Relaxed structures: Pm-3m KMgF3(100) on I4/mmm La2O2Te(101)

7 cells of KMgF3(100) on 4 of La2O2Te(101), with [012] along [13-1]; the film is strained by +4.4% and −1.1% in the plane and −0.7% along its normal. The learned potential PET-MAD placed the film on the substrate, for up to three pairs of terminations. DFT then relaxed up to 6 Å on each side of the interface, with the rest of the substrate held and the rest of the film rigid, and the same atoms of each slab alone.

The interface (105 F, 35 K, 40 La, 35 Mg, 40 O and 20 Te atoms), relaxed in r2SCAN+rVV10:
275
Lattice="-6.1695 6.8511 0 -10.2825 -6.8511 0 0 0 51.2" pbc="T T F"
La -10.283 -6.447 6.799
La -12.339 0.404 6.799
La -8.226 0.404 6.799
La -4.113 0.404 6.799
O -8.226 -5.447 6.935
O -10.283 1.404 6.935
O -6.17 1.404 6.935
O -2.057 1.404 6.935
Te -14.395 -2.043 7.858
Te -10.282 -2.043 7.858
Te -6.169 -2.043 7.858
Te -8.225 4.809 7.858
O -10.282 -5.718 8.899
O -12.339 1.133 8.899
O -8.226 1.133 8.899
O -4.113 1.133 8.899
La -12.339 -4.548 9.15
La -8.226 -4.548 9.15
La -10.282 2.303 9.15
La -6.169 2.303 9.15
La -12.339 -0.612 10.533
La -8.226 -0.612 10.533
La -4.113 -0.612 10.533
La -6.17 6.239 10.533
O -14.396 0.578 10.835
O -10.283 0.578 10.835
O -6.17 0.578 10.835
O -2.057 0.578 10.835
Te -10.282 -3.147 11.807
Te -6.169 -3.147 11.807
Te -8.226 3.704 11.807
Te -4.113 3.704 11.807
O -12.339 -0.03 12.788
O -8.226 -0.03 12.788
O -4.113 -0.03 12.788
O -6.169 6.821 12.788
La -14.396 1.11 13.147
La -10.282 1.11 13.147
La -6.169 1.11 13.147
La -2.057 1.11 13.147
La -12.339 -1.788 14.391
La -8.226 -1.788 14.391
La -4.113 -1.788 14.391
La -6.169 5.063 14.391
O -14.396 -0.648 14.75
O -10.282 -0.648 14.75
O -6.169 -0.648 14.75
O -2.057 -0.648 14.75
Te -10.282 -4.382 15.73
Te -12.339 2.469 15.73
Te -8.226 2.469 15.73
Te -4.113 2.469 15.73
O -12.339 -1.265 16.711
O -8.226 -1.265 16.711
O -4.113 -1.265 16.711
O -6.169 5.586 16.711
La -14.396 -0.125 17.07
La -10.282 -0.125 17.07
La -6.169 -0.125 17.07
La -2.057 -0.125 17.07
La -12.339 -3.023 18.314
La -8.226 -3.023 18.314
La -10.282 3.829 18.314
La -6.169 3.829 18.314
O -14.396 -1.882 18.673
O -10.282 -1.882 18.673
O -6.169 -1.882 18.673
O -8.226 4.969 18.673
Te -10.282 -5.617 19.654
Te -12.339 1.235 19.654
Te -8.226 1.235 19.654
Te -4.113 1.235 19.654
O -12.323 -2.498 20.639
O -4.146 -2.519 20.645
O -6.148 4.327 20.623
O -8.259 -2.468 20.657
La -10.313 -1.286 20.936
La -6.189 -1.267 20.882
La -14.392 -1.34 20.992
La -8.215 5.451 21.037
La -6.068 2.515 22.151
La -12.292 -4.251 22.336
La -8.279 -4.111 22.444
La -10.417 2.767 22.378
O -10.292 -2.966 22.647
O -6.269 -2.935 22.589
O -8.222 3.628 22.614
O -4.052 3.743 22.579
Te -4.102 0.125 23.295
Te -12.585 0.121 23.612
Te -8.499 0.354 23.603
Te -6.348 6.55 23.716
O -5.886 2.717 24.544
O -12.232 -3.583 24.643
La -6.265 -1.836 24.598
O -8.256 -3.127 24.708
La -10.405 -2.076 24.781
O -10.419 3.867 24.755
La -4.138 4.272 24.827
La -8.034 3.619 24.904
Mg -5.453 1.512 26.165
Mg -12.061 -4.154 26.617
F -5.07 -0.417 26.565
F -7.325 1.373 26.645
F -3.763 2.393 26.6
Mg -8.136 -3.332 26.736
F -12.564 -2.044 26.715
F -8.633 -1.239 26.727
F -14.882 -0.69 26.695
Mg -12.994 -0.058 26.74
F -11.014 0.14 26.702
F -6.177 4.113 26.677
F -8.548 5.26 26.707
F -10.142 -3.529 26.785
Mg -4.222 -2.353 26.769
Mg -9.158 0.71 26.781
Mg -6.608 6.02 26.752
F -6.192 -2.765 26.88
F -1.149 0.915 26.939
F -13.657 1.726 26.956
F -9.574 2.663 26.951
F -12.078 -4.022 28.661
F -8.166 -3.131 28.71
F -4.243 -2.155 28.701
K -6.745 -0.701 28.71
F -13.003 -0.2 28.717
K -3.058 0.335 28.675
F -9.18 0.686 28.728
F -5.449 1.722 28.658
K -4.186 4.215 28.701
F -6.611 5.798 28.714
K -9.432 -5.535 28.765
K -10.609 -1.685 28.761
K -11.713 2.219 28.758
K -7.785 3.23 28.755
Mg -5.444 1.758 30.647
Mg -11.946 -4.092 30.654
F -10.025 -3.616 30.66
Mg -8.096 -3.127 30.673
F -6.173 -2.654 30.65
Mg -4.258 -2.154 30.674
F -12.513 -2.14 30.699
F -8.667 -1.181 30.707
F -14.996 -0.654 30.67
Mg -13.079 -0.19 30.677
F -4.86 -0.207 30.675
F -11.16 0.301 30.686
Mg -9.244 0.775 30.685
F -1.067 0.816 30.67
F -7.346 1.28 30.693
F -13.669 1.771 30.676
F -3.556 2.257 30.69
F -9.831 2.738 30.661
F -6.024 3.745 30.666
F -8.524 5.196 30.67
Mg -6.628 5.717 30.675
K -9.413 -5.569 32.641
F -11.91 -4.101 32.641
F -8.091 -3.123 32.641
F -4.272 -2.144 32.641
K -10.588 -1.654 32.641
K -6.769 -0.676 32.641
F -13.085 -0.186 32.641
K -2.95 0.303 32.641
F -9.266 0.792 32.641
F -5.447 1.771 32.641
K -11.763 2.261 32.641
K -7.944 3.239 32.641
K -4.125 4.218 32.641
F -6.622 5.686 32.641
Mg -11.91 -4.101 34.603
F -10.001 -3.612 34.603
Mg -8.091 -3.123 34.603
F -6.181 -2.633 34.603
F -12.498 -2.144 34.603
Mg -4.272 -2.144 34.603
F -8.679 -1.165 34.603
F -14.995 -0.676 34.603
Mg -13.085 -0.186 34.603
F -4.859 -0.186 34.603
F -11.176 0.303 34.603
Mg -9.266 0.792 34.603
F -1.04 0.792 34.603
F -7.357 1.282 34.603
F -13.673 1.771 34.603
Mg -5.447 1.771 34.603
F -3.537 2.26 34.603
F -9.854 2.75 34.603
F -6.034 3.729 34.603
F -8.532 5.197 34.603
Mg -6.622 5.686 34.603
K -9.413 -5.569 36.565
F -11.91 -4.101 36.565
F -8.091 -3.123 36.565
F -4.272 -2.144 36.565
K -10.588 -1.654 36.565
K -6.769 -0.676 36.565
F -13.085 -0.186 36.565
K -2.95 0.303 36.565
F -9.266 0.792 36.565
F -5.447 1.771 36.565
K -11.763 2.261 36.565
K -7.944 3.239 36.565
K -4.125 4.218 36.565
F -6.622 5.686 36.565
Mg -11.91 -4.101 38.527
F -10.001 -3.612 38.527
Mg -8.091 -3.123 38.527
F -6.181 -2.633 38.527
F -12.498 -2.144 38.527
Mg -4.272 -2.144 38.527
F -8.679 -1.165 38.527
F -14.995 -0.676 38.527
Mg -13.085 -0.186 38.527
F -4.859 -0.186 38.527
F -11.176 0.303 38.527
Mg -9.266 0.792 38.527
F -1.04 0.792 38.527
F -7.357 1.282 38.527
F -13.673 1.771 38.527
Mg -5.447 1.771 38.527
F -3.537 2.26 38.527
F -9.854 2.75 38.527
F -6.034 3.729 38.527
F -8.532 5.197 38.527
Mg -6.622 5.686 38.527
K -9.414 -5.573 40.48
F -11.911 -4.102 40.497
F -8.092 -3.123 40.497
F -4.273 -2.144 40.497
K -10.589 -1.658 40.48
K -6.77 -0.679 40.48
F -13.086 -0.187 40.497
K -2.951 0.3 40.48
F -9.267 0.792 40.497
F -5.448 1.771 40.497
K -11.764 2.257 40.48
K -7.945 3.236 40.48
K -4.126 4.215 40.48
F -6.623 5.685 40.497
Mg -11.913 -4.101 42.474
F -10.002 -3.613 42.455
Mg -8.094 -3.122 42.474
F -6.183 -2.634 42.455
F -12.497 -2.143 42.455
Mg -4.274 -2.143 42.474
F -8.678 -1.164 42.455
F -14.996 -0.677 42.455
Mg -13.088 -0.186 42.474
F -4.859 -0.186 42.455
F -11.177 0.302 42.455
Mg -9.269 0.793 42.474
F -1.04 0.793 42.455
F -7.358 1.28 42.455
F -13.672 1.772 42.455
Mg -5.449 1.771 42.474
F -3.539 2.259 42.455
F -9.853 2.751 42.455
F -6.034 3.729 42.455
F -8.533 5.195 42.455
Mg -6.625 5.686 42.474
K -9.411 -5.57 44.341
K -10.586 -1.655 44.341
K -6.767 -0.676 44.341
K -2.947 0.303 44.341
K -11.761 2.26 44.341
K -7.942 3.239 44.341
K -4.123 4.218 44.341
F -11.914 -4.1 44.435
F -8.094 -3.122 44.435
F -4.275 -2.143 44.435
F -13.089 -0.186 44.435
F -9.269 0.793 44.435
F -5.45 1.772 44.435
F -6.625 5.687 44.435

The strained slab of Pm-3m KMgF3(100) alone (105 F, 35 K and 35 Mg atoms), relaxed in r2SCAN+rVV10:
175
Lattice="-6.1695 6.8511 0 -10.2825 -6.8511 0 0 0 32" pbc="T T F"
F -10.002 -3.604 7.103
F -6.183 -2.625 7.101
F -14.997 -0.668 7.104
F -11.178 0.312 7.1
F -7.36 1.291 7.104
F -3.539 2.267 7.102
F -8.533 5.206 7.102
Mg -11.912 -4.093 7.249
Mg -8.093 -3.114 7.249
F -12.501 -2.136 7.177
Mg -4.274 -2.134 7.248
F -8.683 -1.157 7.178
Mg -13.087 -0.178 7.248
F -4.865 -0.179 7.175
Mg -9.269 0.801 7.25
F -1.042 0.801 7.175
F -13.677 1.779 7.177
Mg -5.45 1.778 7.25
F -9.858 2.759 7.177
F -6.038 3.736 7.179
Mg -6.624 5.695 7.25
K -9.41 -5.559 9.117
K -10.591 -1.646 9.118
K -6.769 -0.669 9.116
K -2.947 0.31 9.12
K -11.763 2.269 9.117
K -7.945 3.248 9.114
K -4.124 4.224 9.116
F -11.913 -4.093 9.175
F -8.091 -3.114 9.175
F -4.274 -2.134 9.175
F -13.087 -0.177 9.175
F -9.271 0.802 9.176
F -5.449 1.778 9.176
F -6.627 5.693 9.177
Mg -11.912 -4.093 11.142
F -10.002 -3.604 11.131
Mg -8.093 -3.113 11.142
F -6.183 -2.625 11.132
F -12.5 -2.135 11.135
Mg -4.273 -2.134 11.143
F -8.681 -1.157 11.135
F -14.996 -0.668 11.131
Mg -13.087 -0.177 11.142
F -4.862 -0.179 11.136
F -11.178 0.311 11.134
Mg -9.268 0.802 11.143
F -1.042 0.801 11.135
F -7.358 1.29 11.132
F -13.675 1.779 11.135
Mg -5.449 1.78 11.143
F -3.538 2.268 11.133
F -9.856 2.758 11.136
F -6.035 3.737 11.135
F -8.533 5.205 11.134
Mg -6.623 5.695 11.142
K -9.414 -5.561 13.105
F -11.911 -4.093 13.105
F -8.092 -3.114 13.105
F -4.272 -2.135 13.105
K -10.589 -1.646 13.105
K -6.77 -0.667 13.105
F -13.086 -0.178 13.105
K -2.95 0.312 13.105
F -9.267 0.801 13.105
F -5.448 1.78 13.105
K -11.764 2.269 13.105
K -7.945 3.248 13.105
K -4.126 4.226 13.105
F -6.623 5.695 13.105
Mg -11.911 -4.093 15.067
F -10.001 -3.603 15.067
Mg -8.092 -3.114 15.067
F -6.182 -2.625 15.067
F -12.498 -2.135 15.067
Mg -4.272 -2.135 15.067
F -8.679 -1.157 15.067
F -14.996 -0.667 15.067
Mg -13.086 -0.178 15.067
F -4.86 -0.178 15.067
F -11.176 0.312 15.067
Mg -9.267 0.801 15.067
F -1.041 0.801 15.067
F -7.357 1.29 15.067
F -13.674 1.78 15.067
Mg -5.448 1.78 15.067
F -3.538 2.269 15.067
F -9.854 2.758 15.067
F -6.035 3.737 15.067
F -8.532 5.205 15.067
Mg -6.623 5.695 15.067
K -9.414 -5.561 17.029
F -11.911 -4.093 17.029
F -8.092 -3.114 17.029
F -4.272 -2.135 17.029
K -10.589 -1.646 17.029
K -6.77 -0.667 17.029
F -13.086 -0.178 17.029
K -2.95 0.312 17.029
F -9.267 0.801 17.029
F -5.448 1.78 17.029
K -11.764 2.269 17.029
K -7.945 3.248 17.029
K -4.126 4.226 17.029
F -6.623 5.695 17.029
Mg -11.911 -4.093 18.991
F -10.001 -3.603 18.991
Mg -8.092 -3.114 18.991
F -6.182 -2.625 18.991
F -12.498 -2.135 18.991
Mg -4.272 -2.135 18.991
F -8.679 -1.157 18.991
F -14.996 -0.667 18.991
Mg -13.086 -0.178 18.991
F -4.86 -0.178 18.991
F -11.176 0.312 18.991
Mg -9.267 0.801 18.991
F -1.041 0.801 18.991
F -7.357 1.29 18.991
F -13.674 1.78 18.991
Mg -5.448 1.78 18.991
F -3.538 2.269 18.991
F -9.854 2.758 18.991
F -6.035 3.737 18.991
F -8.532 5.205 18.991
Mg -6.623 5.695 18.991
K -9.415 -5.564 20.945
K -10.59 -1.649 20.945
K -6.771 -0.67 20.945
K -2.951 0.308 20.945
K -11.765 2.266 20.945
K -7.946 3.245 20.945
K -4.126 4.223 20.945
F -11.912 -4.093 20.962
F -8.093 -3.115 20.962
F -4.273 -2.136 20.962
F -13.087 -0.178 20.962
F -9.268 0.8 20.962
F -5.449 1.779 20.962
F -6.624 5.694 20.962
Mg -11.914 -4.092 22.939
F -10.003 -3.605 22.92
Mg -8.094 -3.114 22.939
F -6.183 -2.626 22.92
F -12.498 -2.134 22.92
Mg -4.275 -2.135 22.939
F -8.679 -1.156 22.92
F -14.997 -0.668 22.92
Mg -13.089 -0.178 22.939
F -4.86 -0.177 22.92
F -11.178 0.31 22.92
Mg -9.269 0.801 22.939
F -1.04 0.802 22.92
F -7.358 1.289 22.92
F -13.673 1.78 22.92
Mg -5.45 1.78 22.939
F -3.539 2.268 22.92
F -9.854 2.759 22.92
F -6.035 3.738 22.92
F -8.534 5.204 22.92
Mg -6.625 5.695 22.939
K -9.411 -5.561 24.805
K -10.587 -1.646 24.805
K -6.767 -0.667 24.805
K -2.948 0.312 24.805
K -11.762 2.269 24.805
K -7.942 3.248 24.805
K -4.123 4.226 24.805
F -11.914 -4.092 24.9
F -8.095 -3.113 24.9
F -4.276 -2.134 24.9
F -13.089 -0.177 24.9
F -9.27 0.802 24.9
F -5.451 1.78 24.9
F -6.626 5.695 24.9

The interface (105 F, 35 K, 40 La, 35 Mg, 40 O and 20 Te atoms), relaxed in r2SCAN+rVV10:
275
Lattice="-6.1695 6.8511 0 -10.2825 -6.8511 0 0 0 51.2" pbc="T T F"
La -10.283 -6.447 6.554
La -12.339 0.404 6.554
La -8.226 0.404 6.554
La -4.113 0.404 6.554
O -8.226 -5.447 6.69
O -10.283 1.404 6.69
O -6.17 1.404 6.69
O -2.057 1.404 6.69
Te -14.395 -2.043 7.613
Te -10.282 -2.043 7.613
Te -6.169 -2.043 7.613
Te -8.225 4.809 7.613
O -10.282 -5.718 8.654
O -12.339 1.133 8.654
O -8.226 1.133 8.654
O -4.113 1.133 8.654
La -12.339 -4.548 8.905
La -8.226 -4.548 8.905
La -10.282 2.303 8.905
La -6.169 2.303 8.905
La -12.339 -0.612 10.288
La -8.226 -0.612 10.288
La -4.113 -0.612 10.288
La -6.17 6.239 10.288
O -14.396 0.578 10.59
O -10.283 0.578 10.59
O -6.17 0.578 10.59
O -2.057 0.578 10.59
Te -10.282 -3.147 11.562
Te -6.169 -3.147 11.562
Te -8.226 3.704 11.562
Te -4.113 3.704 11.562
O -12.339 -0.03 12.543
O -8.226 -0.03 12.543
O -4.113 -0.03 12.543
O -6.169 6.821 12.543
La -14.396 1.11 12.902
La -10.282 1.11 12.902
La -6.169 1.11 12.902
La -2.057 1.11 12.902
La -12.339 -1.788 14.146
La -8.226 -1.788 14.146
La -4.113 -1.788 14.146
La -6.169 5.063 14.146
O -14.396 -0.648 14.505
O -10.282 -0.648 14.505
O -6.169 -0.648 14.505
O -2.057 -0.648 14.505
Te -10.282 -4.382 15.486
Te -12.339 2.469 15.486
Te -8.226 2.469 15.486
Te -4.113 2.469 15.486
O -12.339 -1.265 16.466
O -8.226 -1.265 16.466
O -4.113 -1.265 16.466
O -6.169 5.586 16.466
La -14.396 -0.125 16.825
La -10.282 -0.125 16.825
La -6.169 -0.125 16.825
La -2.057 -0.125 16.825
La -12.339 -3.023 18.069
La -8.226 -3.023 18.069
La -10.282 3.829 18.069
La -6.169 3.829 18.069
O -14.396 -1.882 18.428
O -10.282 -1.882 18.428
O -6.169 -1.882 18.428
O -8.226 4.969 18.428
Te -10.282 -5.617 19.409
Te -12.339 1.235 19.409
Te -8.226 1.235 19.409
Te -4.113 1.235 19.409
O -12.336 -2.493 20.4
O -8.232 -2.498 20.396
O -4.112 -2.488 20.379
O -6.165 4.368 20.385
La -14.392 -1.305 20.691
La -10.281 -1.323 20.725
La -6.17 -1.32 20.702
La -2.056 -1.31 20.687
La -10.261 2.604 22.048
La -12.351 -4.183 22.129
La -8.233 -4.211 22.094
La -6.161 2.635 22.093
O -6.157 -3.094 22.301
O -8.214 3.768 22.276
O -4.121 3.808 22.315
O -10.289 -3.051 22.382
Te -12.336 0.137 23.349
Te -10.294 -6.678 23.37
Te -8.244 0.068 23.363
Te -4.123 0.116 23.378
O -10.24 3.446 24.309
O -6.171 3.553 24.338
O -8.187 -3.385 24.377
O -12.365 -3.279 24.39
La -6.135 -2.355 24.432
La -14.421 -2.203 24.444
La -8.235 4.589 24.406
La -10.285 -2.365 24.564
K -13.846 1.491 26.413
K -9.707 1.757 26.434
F -9.985 -3.858 26.847
F -6.079 -2.977 26.829
F -14.738 -1.431 26.801
F -10.792 -0.68 26.813
K -1.077 0.579 26.778
F -8.356 4.742 26.836
F -7.116 0.625 26.993
F -3.446 1.808 27.015
K -5.894 2.939 26.98
K -4.673 -0.524 27.06
K -12.389 -2.775 27.202
K -8.396 -1.641 27.187
F -9.277 -6.089 28.641
F -11.571 1.689 28.627
Mg -9.828 -4.133 28.842
F -7.905 -3.691 28.792
Mg -5.973 -3.216 28.806
F -4.102 -2.657 28.823
Mg -14.851 -1.197 28.788
F -12.929 -0.729 28.809
Mg -11.018 -0.263 28.789
F -7.785 2.7 28.84
Mg -8.362 4.649 28.82
F -6.46 5.151 28.806
F -11.737 -4.64 28.918
F -2.774 -0.222 28.869
F -9.115 0.243 28.877
Mg -7.208 0.746 28.91
Mg -3.387 1.736 28.935
F -10.409 -2.209 29.013
F -6.582 -1.24 28.974
F -5.29 1.224 28.995
F -3.988 3.691 28.973
F -9.778 -4.21 30.813
F -5.99 -3.254 30.796
F -14.855 -1.147 30.793
K -4.678 -0.755 30.845
F -11.053 -0.191 30.798
K -0.861 0.24 30.81
F -7.233 0.754 30.849
K -13.496 1.218 30.773
K -9.698 2.205 30.785
K -5.893 3.217 30.839
F -8.36 4.653 30.808
K -12.342 -2.658 30.863
K -8.507 -1.715 30.862
F -3.346 1.713 30.86
F -9.247 -6.111 32.788
F -11.744 -4.643 32.788
Mg -9.834 -4.154 32.788
F -7.925 -3.665 32.788
Mg -6.015 -3.175 32.788
F -4.105 -2.686 32.788
F -10.422 -2.196 32.788
Mg -14.829 -1.218 32.788
F -6.603 -1.218 32.788
F -12.919 -0.728 32.788
Mg -11.009 -0.239 32.788
F -2.784 -0.239 32.788
F -9.1 0.25 32.788
Mg -7.19 0.74 32.788
F -5.281 1.229 32.788
F -11.597 1.718 32.788
Mg -3.371 1.718 32.788
F -7.778 2.697 32.788
F -3.959 3.676 32.788
Mg -8.365 4.655 32.788
F -6.456 5.144 32.788
F -9.834 -4.154 34.75
F -6.015 -3.175 34.75
K -12.332 -2.686 34.75
K -8.512 -1.707 34.75
F -14.829 -1.218 34.75
K -4.693 -0.728 34.75
F -11.009 -0.239 34.75
K -0.874 0.25 34.75
F -7.19 0.74 34.75
K -13.507 1.229 34.75
F -3.371 1.718 34.75
K -9.687 2.208 34.75
K -5.868 3.187 34.75
F -8.365 4.655 34.75
F -9.247 -6.111 36.712
F -11.744 -4.643 36.712
Mg -9.834 -4.154 36.712
F -7.925 -3.665 36.712
Mg -6.015 -3.175 36.712
F -4.105 -2.686 36.712
F -10.422 -2.196 36.712
Mg -14.829 -1.218 36.712
F -6.603 -1.218 36.712
F -12.919 -0.728 36.712
Mg -11.009 -0.239 36.712
F -2.784 -0.239 36.712
F -9.1 0.25 36.712
Mg -7.19 0.74 36.712
F -5.281 1.229 36.712
F -11.597 1.718 36.712
Mg -3.371 1.718 36.712
F -7.778 2.697 36.712
F -3.959 3.676 36.712
Mg -8.365 4.655 36.712
F -6.456 5.144 36.712
F -9.834 -4.154 38.674
F -6.015 -3.175 38.674
K -12.332 -2.686 38.674
K -8.512 -1.707 38.674
F -14.829 -1.218 38.674
K -4.693 -0.728 38.674
F -11.009 -0.239 38.674
K -0.874 0.25 38.674
F -7.19 0.74 38.674
K -13.507 1.229 38.674
F -3.371 1.718 38.674
K -9.687 2.208 38.674
K -5.868 3.187 38.674
F -8.365 4.655 38.674
F -9.249 -6.112 40.645
F -11.745 -4.643 40.648
Mg -9.835 -4.153 40.637
F -7.926 -3.665 40.648
Mg -6.016 -3.174 40.637
F -4.107 -2.686 40.648
F -10.424 -2.197 40.645
Mg -14.829 -1.217 40.637
F -6.605 -1.218 40.645
F -12.92 -0.729 40.648
Mg -11.01 -0.238 40.637
F -2.786 -0.239 40.645
F -9.101 0.25 40.648
Mg -7.191 0.741 40.637
F -5.282 1.229 40.648
F -11.599 1.718 40.645
Mg -3.372 1.72 40.637
F -7.78 2.697 40.645
F -3.961 3.676 40.645
Mg -8.366 4.656 40.637
F -6.457 5.144 40.648
F -9.837 -4.154 42.604
F -6.018 -3.175 42.604
F -14.831 -1.217 42.604
F -11.012 -0.239 42.604
F -7.193 0.74 42.604
F -3.374 1.719 42.604
F -8.368 4.655 42.604
K -12.333 -2.686 42.662
K -8.514 -1.708 42.662
K -4.695 -0.729 42.662
K -0.876 0.25 42.662
K -13.508 1.229 42.662
K -9.689 2.207 42.662
K -5.87 3.186 42.662
Mg -9.84 -4.153 44.53
Mg -6.02 -3.174 44.53
Mg -14.834 -1.217 44.53
Mg -11.015 -0.238 44.53
Mg -7.196 0.741 44.53
Mg -3.376 1.719 44.53
Mg -8.371 4.655 44.53
F -9.251 -6.11 44.598
F -10.426 -2.195 44.598
F -6.607 -1.217 44.598
F -2.788 -0.238 44.598
F -11.601 1.719 44.598
F -7.782 2.698 44.598
F -3.963 3.677 44.598
F -11.749 -4.645 44.681
F -7.929 -3.666 44.681
F -4.11 -2.687 44.681
F -12.924 -0.73 44.681
F -9.104 0.249 44.681
F -5.285 1.228 44.681
F -6.46 5.143 44.681

The strained slab of Pm-3m KMgF3(100) alone (105 F, 35 K and 35 Mg atoms), relaxed in r2SCAN+rVV10:
175
Lattice="-6.1695 6.8511 0 -10.2825 -6.8511 0 0 0 32" pbc="T T F"
F -9.833 -4.147 7.101
F -6.013 -3.169 7.101
F -14.827 -1.211 7.101
F -11.008 -0.232 7.101
F -7.189 0.746 7.101
F -3.369 1.725 7.101
F -8.364 4.661 7.101
K -12.327 -2.68 7.194
K -8.508 -1.701 7.194
K -4.689 -0.723 7.194
K -0.869 0.256 7.194
K -13.502 1.235 7.194
K -9.683 2.214 7.194
K -5.864 3.192 7.194
F -9.244 -6.105 9.081
F -11.741 -4.638 9.084
Mg -9.832 -4.147 9.056
F -7.922 -3.659 9.084
Mg -6.012 -3.169 9.056
F -4.103 -2.68 9.084
F -10.419 -2.19 9.081
Mg -14.826 -1.211 9.056
F -6.6 -1.212 9.081
F -12.916 -0.723 9.084
Mg -11.007 -0.233 9.056
F -2.781 -0.233 9.081
F -9.097 0.256 9.084
Mg -7.188 0.746 9.056
F -5.278 1.235 9.084
F -11.594 1.725 9.081
Mg -3.368 1.725 9.056
F -7.775 2.703 9.081
F -3.956 3.682 9.081
Mg -8.363 4.661 9.056
F -6.453 5.15 9.084
F -9.831 -4.147 11.039
F -6.012 -3.169 11.039
F -14.826 -1.211 11.039
F -11.007 -0.233 11.039
F -7.187 0.746 11.039
F -3.368 1.725 11.039
F -8.363 4.661 11.039
K -12.327 -2.68 11.053
K -8.508 -1.701 11.053
K -4.689 -0.723 11.053
K -0.869 0.256 11.053
K -13.502 1.235 11.053
K -9.683 2.214 11.053
K -5.864 3.192 11.053
F -9.243 -6.105 13.009
F -11.74 -4.637 13.009
Mg -9.831 -4.147 13.009
F -7.921 -3.658 13.009
Mg -6.012 -3.169 13.009
F -4.102 -2.679 13.009
F -10.418 -2.19 13.009
Mg -14.825 -1.211 13.009
F -6.599 -1.211 13.009
F -12.916 -0.722 13.009
Mg -11.006 -0.233 13.009
F -2.78 -0.233 13.009
F -9.096 0.257 13.009
Mg -7.187 0.746 13.009
F -5.277 1.235 13.009
F -11.593 1.725 13.009
Mg -3.367 1.725 13.009
F -7.774 2.704 13.009
F -3.955 3.682 13.009
Mg -8.362 4.661 13.009
F -6.452 5.15 13.009
F -9.831 -4.147 14.971
F -6.012 -3.169 14.971
K -12.328 -2.68 14.971
K -8.509 -1.701 14.971
F -14.825 -1.211 14.971
K -4.69 -0.722 14.971
F -11.006 -0.233 14.971
K -0.87 0.257 14.971
F -7.187 0.746 14.971
K -13.503 1.235 14.971
F -3.367 1.725 14.971
K -9.684 2.214 14.971
K -5.865 3.193 14.971
F -8.362 4.661 14.971
F -9.243 -6.105 16.933
F -11.74 -4.637 16.933
Mg -9.831 -4.147 16.933
F -7.921 -3.658 16.933
Mg -6.012 -3.169 16.933
F -4.102 -2.679 16.933
F -10.418 -2.19 16.933
Mg -14.825 -1.211 16.933
F -6.599 -1.211 16.933
F -12.916 -0.722 16.933
Mg -11.006 -0.233 16.933
F -2.78 -0.233 16.933
F -9.096 0.257 16.933
Mg -7.187 0.746 16.933
F -5.277 1.235 16.933
F -11.593 1.725 16.933
Mg -3.367 1.725 16.933
F -7.774 2.704 16.933
F -3.955 3.682 16.933
Mg -8.362 4.661 16.933
F -6.452 5.15 16.933
F -9.831 -4.147 18.895
F -6.012 -3.169 18.895
K -12.328 -2.68 18.895
K -8.509 -1.701 18.895
F -14.825 -1.211 18.895
K -4.69 -0.722 18.895
F -11.006 -0.233 18.895
K -0.87 0.257 18.895
F -7.187 0.746 18.895
K -13.503 1.235 18.895
F -3.367 1.725 18.895
K -9.684 2.214 18.895
K -5.865 3.193 18.895
F -8.362 4.661 18.895
F -9.246 -6.105 20.865
F -11.742 -4.637 20.868
Mg -9.831 -4.146 20.858
F -7.922 -3.658 20.868
Mg -6.012 -3.168 20.858
F -4.103 -2.68 20.868
F -10.421 -2.19 20.865
Mg -14.826 -1.21 20.858
F -6.602 -1.212 20.865
F -12.917 -0.722 20.868
Mg -11.007 -0.231 20.858
F -2.782 -0.233 20.865
F -9.098 0.257 20.868
Mg -7.187 0.747 20.858
F -5.278 1.235 20.868
F -11.596 1.725 20.865
Mg -3.368 1.726 20.858
F -7.777 2.703 20.865
F -3.958 3.682 20.865
Mg -8.362 4.662 20.858
F -6.453 5.15 20.868
F -9.833 -4.147 22.825
F -6.014 -3.169 22.825
F -14.828 -1.211 22.825
F -11.008 -0.232 22.825
F -7.189 0.746 22.825
F -3.37 1.725 22.825
F -8.364 4.661 22.825
K -12.33 -2.68 22.882
K -8.511 -1.701 22.882
K -4.691 -0.723 22.882
K -0.872 0.256 22.882
K -13.505 1.235 22.882
K -9.686 2.214 22.882
K -5.866 3.192 22.882
F -9.248 -6.104 24.819
Mg -9.836 -4.147 24.751
Mg -6.017 -3.168 24.751
F -10.423 -2.189 24.819
Mg -14.83 -1.21 24.751
F -6.604 -1.21 24.819
Mg -11.011 -0.232 24.751
F -2.784 -0.232 24.819
Mg -7.192 0.747 24.751
F -11.598 1.726 24.819
Mg -3.373 1.726 24.751
F -7.779 2.705 24.819
F -3.959 3.683 24.819
Mg -8.367 4.662 24.751
F -11.745 -4.638 24.902
F -7.926 -3.66 24.902
F -4.107 -2.681 24.902
F -12.92 -0.723 24.902
F -9.101 0.255 24.902
F -5.282 1.234 24.902
F -6.457 5.149 24.902
